Relaxed structures from a DFT study of H2Se adsorbed on bare α-Al2O3(0001)

They can include metastable forms and reference structures, such as a clean host or a free molecule. Learned potentials proposed many of the starting structures, and made any amorphous part.

A slab (Al56H2O84Se), relaxed in r2SCAN+rVV10 with the first 35 atoms held:
143
Lattice="12.5758 0 0 -6.2879 10.891 0 0 0 24" pbc="T T F"
Al 0.001 0 5
Al 8.085 1.556 5
Al 3.594 3.112 5
Al -0.897 4.668 5
Al 7.187 6.224 5
Al 2.696 7.78 5
Al -1.796 9.335 5
O 11.002 0.59 5.137
O 1.299 1.069 5.137
O 3.871 1.453 5.137
O 6.511 2.146 5.137
O 9.383 2.625 5.137
O -0.621 3.009 5.137
O 2.019 3.702 5.137
O 4.892 4.181 5.137
O 7.464 4.565 5.137
O -2.472 5.258 5.137
O 0.401 5.737 5.137
O 2.972 6.121 5.137
O 5.612 6.814 5.137
O -4.091 7.293 5.137
O -1.519 7.677 5.137
O 1.121 8.369 5.137
O 3.994 8.848 5.137
O 6.565 9.233 5.137
O -3.37 9.925 5.137
O -0.498 10.404 5.137
O 2.074 10.789 5.137
Al 5.391 1.038 6.002
Al 0.899 2.594 6.002
Al 8.984 4.149 6.002
Al 4.492 5.705 6.002
Al 0.001 7.261 6.002
Al -4.49 8.817 6.002
Al 3.594 10.373 6.002
Al 2.695 0.521 6.284
Al 10.781 2.076 6.284
Al 6.289 3.631 6.283
Al 1.796 5.185 6.285
Al -2.693 6.741 6.285
Al 5.39 8.298 6.284
Al 0.899 9.854 6.283
O 4.276 0.058 7.285
O 6.792 0.56 7.283
O 9.593 0.933 7.281
O -0.216 1.619 7.278
O 2.301 2.115 7.278
O 5.102 2.49 7.279
O 7.868 3.174 7.282
O 10.38 3.675 7.277
O 0.611 4.048 7.278
O 3.382 4.734 7.276
O 5.894 5.23 7.28
O 8.693 5.605 7.283
O -1.113 6.285 7.284
O 1.402 6.785 7.283
O 4.204 7.16 7.283
O 6.972 7.842 7.285
O -3.088 8.341 7.285
O -0.286 8.713 7.282
O 2.482 9.397 7.282
O 5 9.894 7.285
O -4.778 10.263 7.279
Al 0.006 0.007 8.171
Al 8.086 1.558 8.177
Al 3.59 3.117 8.17
Al -0.898 4.662 8.177
Al 7.183 6.222 8.179
Al 2.695 7.778 8.179
Al -1.792 9.332 8.18
Al 5.39 1.04 8.578
Al 0.899 2.597 8.607
Al 8.984 4.151 8.582
Al 4.49 5.706 8.583
Al 0.002 7.255 8.584
Al -4.491 8.815 8.572
Al 3.596 10.372 8.579
O 8.377 0.102 9.481
O 11.175 0.473 9.473
O 1.115 0.953 9.455
O 3.886 1.659 9.47
O 6.682 2.031 9.48
O 9.198 2.534 9.479
O -0.624 3.227 9.457
O 2.207 3.602 9.453
O 4.71 4.091 9.477
O 7.474 4.774 9.48
O -2.304 5.145 9.482
O 0.217 5.642 9.485
O 2.984 6.328 9.483
O 5.783 6.7 9.479
O 8.3 7.208 9.489
O -1.506 7.886 9.478
O 1.293 8.255 9.48
O 3.811 8.759 9.484
O 6.595 9.433 9.505
O -3.215 9.809 9.5
O -0.688 10.314 9.484
Al 2.687 0.545 10.463
Al 10.795 2.084 10.472
Al 6.283 3.631 10.476
Al 1.79 5.167 10.484
Al -2.687 6.735 10.479
Al 5.387 8.298 10.484
Al 0.899 9.852 10.478
Al -0.002 0.026 10.749
Al 3.578 3.117 10.746
Al 8.089 1.558 10.759
Al -0.883 4.65 10.763
Al 7.183 6.219 10.762
Al 2.691 7.772 10.76
Al -1.797 9.338 10.765
O 6.966 0.448 11.62
O 9.611 1.144 11.622
O -0.384 1.552 11.584
O 2.447 2.017 11.576
O 5.102 2.699 11.617
O 7.682 3.081 11.622
O -2.017 3.559 11.63
O 0.628 4.224 11.626
O 3.192 4.633 11.63
O 6.064 5.113 11.625
O 8.705 5.808 11.623
O -1.294 6.182 11.624
O 1.573 6.664 11.627
O 4.212 7.366 11.628
O 6.779 7.744 11.624
O -2.913 8.225 11.621
Al -4.494 8.814 11.641
O -0.277 8.918 11.625
O 2.293 9.3 11.622
O 5.175 9.796 11.625
O -2.207 10.868 11.626
Al 5.389 1.041 11.726
Al 8.983 4.149 11.744
Al 4.489 5.705 11.75
Al 3.592 10.372 11.721
O -4.777 10.492 11.67
Al -0.001 7.257 11.753
Al 0.898 2.591 12.047
H 1.424 0.477 13.405
Se 1.276 1.613 14.38
H -0.125 1.271 14.65

A slab (Al56H2O84Se), relaxed in r2SCAN+rVV10 with the first 35 atoms held:
143
Lattice="12.5758 0 0 -6.2879 10.891 0 0 0 24" pbc="T T F"
Al 0.001 0 5
Al 8.085 1.556 5
Al 3.594 3.112 5
Al -0.897 4.668 5
Al 7.187 6.224 5
Al 2.696 7.78 5
Al -1.796 9.335 5
O 11.002 0.59 5.137
O 1.299 1.069 5.137
O 3.871 1.453 5.137
O 6.511 2.146 5.137
O 9.383 2.625 5.137
O -0.621 3.009 5.137
O 2.019 3.702 5.137
O 4.892 4.181 5.137
O 7.464 4.565 5.137
O -2.472 5.258 5.137
O 0.401 5.737 5.137
O 2.972 6.121 5.137
O 5.612 6.814 5.137
O -4.091 7.293 5.137
O -1.519 7.677 5.137
O 1.121 8.369 5.137
O 3.994 8.848 5.137
O 6.565 9.233 5.137
O -3.37 9.925 5.137
O -0.498 10.404 5.137
O 2.074 10.789 5.137
Al 5.391 1.038 6.002
Al 0.899 2.594 6.002
Al 8.984 4.149 6.002
Al 4.492 5.705 6.002
Al 0.001 7.261 6.002
Al -4.49 8.817 6.002
Al 3.594 10.373 6.002
Al 2.694 0.52 6.284
Al 10.782 2.074 6.285
Al 6.29 3.631 6.283
Al 1.796 5.185 6.284
Al -2.694 6.742 6.283
Al 5.392 8.3 6.285
Al 0.899 9.855 6.283
O 4.278 0.062 7.281
O 6.792 0.563 7.282
O 9.594 0.934 7.283
O -0.216 1.617 7.278
O 2.301 2.115 7.278
O 5.102 2.495 7.284
O 7.868 3.173 7.283
O 10.38 3.674 7.276
O 0.612 4.048 7.278
O 3.384 4.733 7.279
O 5.894 5.229 7.285
O 8.695 5.601 7.281
O -1.112 6.285 7.28
O 1.407 6.785 7.285
O 4.204 7.157 7.286
O 6.97 7.838 7.283
O -3.088 8.338 7.282
O -0.286 8.713 7.283
O 2.479 9.398 7.283
O 4.996 9.896 7.284
O -4.777 10.263 7.277
Al 0.006 0.002 8.177
Al 8.086 1.557 8.179
Al 3.586 3.113 8.171
Al -0.899 4.662 8.171
Al 7.19 6.222 8.179
Al 2.697 7.785 8.18
Al -1.797 9.336 8.177
Al 5.39 1.039 8.58
Al 0.896 2.592 8.607
Al 8.985 4.147 8.582
Al 4.494 5.706 8.573
Al 0 7.259 8.577
Al -4.492 8.817 8.583
Al 3.598 10.377 8.584
O 8.375 0.104 9.48
O 11.176 0.479 9.484
O 1.112 0.958 9.457
O 3.885 1.662 9.472
O 6.68 2.033 9.483
O 9.199 2.533 9.484
O -0.629 3.223 9.453
O 2.212 3.6 9.455
O 4.704 4.106 9.503
O 7.477 4.77 9.48
O -2.304 5.144 9.478
O 0.215 5.648 9.472
O 2.995 6.313 9.5
O 5.779 6.696 9.488
O 8.3 7.198 9.479
O -1.504 7.882 9.481
O 1.294 8.249 9.485
O 3.807 8.755 9.479
O 6.579 9.436 9.481
O -3.198 9.811 9.479
O -0.682 10.314 9.479
Al 2.681 0.528 10.471
Al 10.801 2.079 10.483
Al 6.29 3.628 10.483
Al 1.78 5.165 10.466
Al -2.691 6.737 10.476
Al 5.394 8.308 10.479
Al 0.9 9.856 10.478
Al 3.575 3.098 10.747
Al -0.893 4.651 10.747
Al 0.009 0.022 10.763
Al 8.094 1.556 10.76
Al 7.192 6.223 10.762
Al 2.694 7.777 10.766
Al -1.8 9.339 10.758
O 6.969 0.449 11.623
O 9.612 1.142 11.627
O -0.378 1.543 11.625
O 2.445 2.004 11.586
O 5.1 2.695 11.624
O 7.685 3.077 11.627
O -2.014 3.559 11.631
O 0.625 4.221 11.576
O 6.074 5.111 11.623
Al 4.496 5.703 11.644
O 8.71 5.807 11.625
O -1.294 6.18 11.618
O 1.576 6.658 11.627
O 4.217 7.368 11.622
O 6.788 7.747 11.623
O -2.914 8.225 11.622
O -0.276 8.921 11.619
O 2.297 9.304 11.625
O 5.176 9.791 11.623
O -4.766 10.477 11.629
O -2.201 10.864 11.621
Al 5.391 1.037 11.733
Al 8.985 4.147 11.742
O 3.186 4.618 11.669
Al -0.001 7.259 11.712
Al -4.49 8.817 11.747
Al 3.598 10.373 11.752
Al 0.9 2.594 12.044
H 2.498 4.042 13.439
Se 1.721 3.184 14.396
H 0.746 4.257 14.622

A slab (Al56H2O84Se), relaxed in r2SCAN+rVV10 with the first 35 atoms held:
143
Lattice="12.5758 0 0 -6.2879 10.891 0 0 0 24" pbc="T T F"
Al 0.001 0 5
Al 8.085 1.556 5
Al 3.594 3.112 5
Al -0.897 4.668 5
Al 7.187 6.224 5
Al 2.696 7.78 5
Al -1.796 9.335 5
O 11.002 0.59 5.137
O 1.299 1.069 5.137
O 3.871 1.453 5.137
O 6.511 2.146 5.137
O 9.383 2.625 5.137
O -0.621 3.009 5.137
O 2.019 3.702 5.137
O 4.892 4.181 5.137
O 7.464 4.565 5.137
O -2.472 5.258 5.137
O 0.401 5.737 5.137
O 2.972 6.121 5.137
O 5.612 6.814 5.137
O -4.091 7.293 5.137
O -1.519 7.677 5.137
O 1.121 8.369 5.137
O 3.994 8.848 5.137
O 6.565 9.233 5.137
O -3.37 9.925 5.137
O -0.498 10.404 5.137
O 2.074 10.789 5.137
Al 5.391 1.038 6.002
Al 0.899 2.594 6.002
Al 8.984 4.149 6.002
Al 4.492 5.705 6.002
Al 0.001 7.261 6.002
Al -4.49 8.817 6.002
Al 3.594 10.373 6.002
Al 2.695 0.521 6.284
Al 10.782 2.074 6.283
Al 6.287 3.631 6.285
Al 1.798 5.185 6.284
Al -2.694 6.743 6.283
Al 5.391 8.298 6.283
Al 0.898 9.854 6.283
O 4.277 0.062 7.283
O 6.792 0.56 7.282
O 9.591 0.937 7.285
O -0.216 1.619 7.278
O 2.303 2.116 7.278
O 5.103 2.49 7.283
O 7.871 3.173 7.286
O 10.38 3.676 7.279
O 0.613 4.047 7.278
O 3.384 4.734 7.277
O 5.898 5.229 7.283
O 8.696 5.601 7.285
O -1.117 6.283 7.285
O 1.402 6.785 7.281
O 4.206 7.159 7.282
O 6.973 7.841 7.28
O -3.087 8.339 7.283
O -0.288 8.712 7.283
O 2.48 9.398 7.283
O 4.995 9.896 7.279
O -4.776 10.264 7.276
Al 0.007 0.002 8.169
Al 8.08 1.554 8.18
Al 3.59 3.116 8.177
Al -0.894 4.66 8.171
Al 7.188 6.228 8.179
Al 2.697 7.778 8.177
Al -1.797 9.337 8.179
Al 5.385 1.04 8.585
Al 0.903 2.591 8.607
Al 8.982 4.151 8.572
Al 4.494 5.704 8.583
Al 0 7.26 8.579
Al -4.489 8.819 8.583
Al 3.596 10.372 8.578
O 8.379 0.108 9.484
O 11.173 0.474 9.47
O 1.119 0.956 9.453
O 3.88 1.66 9.484
O 6.685 2.031 9.478
O 9.206 2.549 9.5
O -0.629 3.227 9.455
O 2.21 3.596 9.457
O 4.71 4.091 9.482
O 7.483 4.768 9.489
O -2.314 5.131 9.505
O 0.213 5.646 9.473
O 2.986 6.327 9.479
O 5.787 6.7 9.48
O 8.301 7.202 9.479
O -1.505 7.88 9.484
O 1.291 8.255 9.481
O 3.809 8.758 9.48
O 6.579 9.436 9.477
O -3.197 9.812 9.483
O -0.682 10.313 9.48
Al 2.682 0.535 10.484
Al 10.808 2.069 10.462
Al 6.279 3.628 10.48
Al 1.798 5.169 10.472
Al -2.692 6.745 10.485
Al 5.394 8.304 10.476
Al 0.897 9.855 10.478
Al 0.013 0.012 10.745
Al -0.874 4.657 10.749
Al 8.089 1.556 10.765
Al 3.572 3.108 10.763
Al 7.186 6.23 10.762
Al 2.696 7.775 10.759
Al -1.8 9.344 10.76
O 6.965 0.45 11.625
O 9.618 1.146 11.626
O -0.374 1.541 11.575
O 2.447 2.013 11.626
O 5.104 2.698 11.624
O 7.682 3.079 11.621
O 0.639 4.225 11.584
Al 8.983 4.154 11.638
O 3.194 4.637 11.63
O 6.069 5.117 11.623
O 8.707 5.817 11.624
O -1.289 6.18 11.625
O 1.576 6.665 11.622
O 4.218 7.367 11.622
O 6.787 7.752 11.625
O -2.912 8.229 11.628
O -0.278 8.924 11.622
O 2.296 9.304 11.62
O 5.177 9.792 11.617
O -4.768 10.479 11.63
O -2.2 10.866 11.627
O -1.998 3.56 11.67
Al 4.493 5.706 11.744
Al 0.002 7.263 11.721
Al 3.597 10.373 11.727
Al 5.388 1.041 11.754
Al -4.489 8.82 11.75
Al 0.898 2.595 12.047
H -1.201 3.193 13.401
Se -0.143 2.757 14.378
H 0.259 4.143 14.647

A slab (Al56H2O84Se), relaxed in r2SCAN+rVV10 with the first 35 atoms held:
143
Lattice="12.5758 0 0 -6.2879 10.891 0 0 0 24" pbc="T T F"
Al 0.001 0 5
Al 8.085 1.556 5
Al 3.594 3.112 5
Al -0.897 4.668 5
Al 7.187 6.224 5
Al 2.696 7.78 5
Al -1.796 9.335 5
O 11.002 0.59 5.137
O 1.299 1.069 5.137
O 3.871 1.453 5.137
O 6.511 2.146 5.137
O 9.383 2.625 5.137
O -0.621 3.009 5.137
O 2.019 3.702 5.137
O 4.892 4.181 5.137
O 7.464 4.565 5.137
O -2.472 5.258 5.137
O 0.401 5.737 5.137
O 2.972 6.121 5.137
O 5.612 6.814 5.137
O -4.091 7.293 5.137
O -1.519 7.677 5.137
O 1.121 8.369 5.137
O 3.994 8.848 5.137
O 6.565 9.233 5.137
O -3.37 9.925 5.137
O -0.498 10.404 5.137
O 2.074 10.789 5.137
Al 5.391 1.038 6.002
Al 0.899 2.594 6.002
Al 8.984 4.149 6.002
Al 4.492 5.705 6.002
Al 0.001 7.261 6.002
Al -4.49 8.817 6.002
Al 3.594 10.373 6.002
Al 2.693 0.52 6.281
Al 10.782 2.075 6.285
Al 6.291 3.632 6.284
Al 1.795 5.188 6.284
Al -2.694 6.74 6.283
Al 5.39 8.299 6.283
Al 0.902 9.853 6.284
O 4.279 0.062 7.287
O 6.791 0.564 7.286
O 9.596 0.934 7.279
O -0.212 1.619 7.278
O 2.305 2.117 7.279
O 5.099 2.488 7.286
O 7.863 3.17 7.287
O 10.378 3.676 7.274
O 0.617 4.048 7.282
O 3.377 4.734 7.28
O 5.891 5.227 7.281
O 8.691 5.6 7.279
O -1.112 6.289 7.28
O 1.404 6.789 7.281
O 4.204 7.157 7.283
O 6.971 7.838 7.281
O -3.089 8.335 7.277
O -0.285 8.719 7.285
O 2.482 9.399 7.281
O 4.998 9.895 7.279
O -4.776 10.264 7.276
Al 0.004 0.001 8.172
Al 8.095 1.553 8.179
Al 3.585 3.122 8.16
Al -0.901 4.667 8.173
Al 7.185 6.218 8.178
Al 2.697 7.783 8.179
Al -1.796 9.325 8.173
Al 5.391 1.04 8.565
Al 0.888 2.603 8.615
Al 8.985 4.151 8.588
Al 4.49 5.714 8.588
Al 0.006 7.258 8.589
Al -4.5 8.802 8.575
Al 3.604 10.375 8.587
O -0.635 3.234 9.442
O 8.379 0.108 9.472
O 11.188 0.483 9.468
O 1.132 0.966 9.451
O 3.87 1.657 9.492
O 6.66 2.025 9.505
O 9.195 2.531 9.477
O 2.212 3.572 9.491
O 4.709 4.088 9.472
O 7.47 4.772 9.478
O -2.302 5.154 9.474
O 0.221 5.645 9.473
O 2.982 6.324 9.486
O 5.788 6.704 9.48
O 8.302 7.196 9.478
O -1.504 7.894 9.478
O 1.298 8.261 9.481
O 3.815 8.755 9.477
O 6.587 9.443 9.479
O -3.191 9.8 9.454
O -0.684 10.334 9.504
Al 2.678 0.476 10.366
Al 10.811 2.087 10.474
Al 6.291 3.641 10.483
Al 1.78 5.17 10.498
Al -2.691 6.74 10.476
Al 5.397 8.313 10.475
Al 0.921 9.852 10.482
Al 3.591 3.152 10.725
Al -0.883 4.66 10.749
Al 0.011 0.044 10.761
Al 8.114 1.56 10.763
Al 7.189 6.229 10.759
Al 2.701 7.774 10.76
Al -1.794 9.338 10.766
O 4.066 0.015 11.596
O 6.998 0.442 11.622
Al 5.424 1.037 11.595
O 9.628 1.143 11.621
O -0.365 1.568 11.58
O 5.079 2.694 11.62
O 7.688 3.085 11.623
O -2.014 3.567 11.623
O 0.627 4.223 11.589
O 3.198 4.639 11.636
O 6.063 5.119 11.625
O 8.706 5.81 11.625
O -1.294 6.195 11.613
O 1.575 6.674 11.631
O 4.223 7.373 11.628
O 6.79 7.755 11.625
O -2.921 8.241 11.621
O -0.275 8.925 11.628
O 2.315 9.305 11.623
O 5.189 9.801 11.622
O -4.743 10.496 11.602
O 2.406 2.038 11.694
Al 8.988 4.153 11.792
Al 4.492 5.716 11.785
Al 0.001 7.263 11.789
Al -4.496 8.831 11.776
Al 3.611 10.377 11.791
Al 0.737 2.668 12.321
H 2.801 1.623 12.479
Se 0.953 2.471 14.651
H 1.754 3.7 14.688
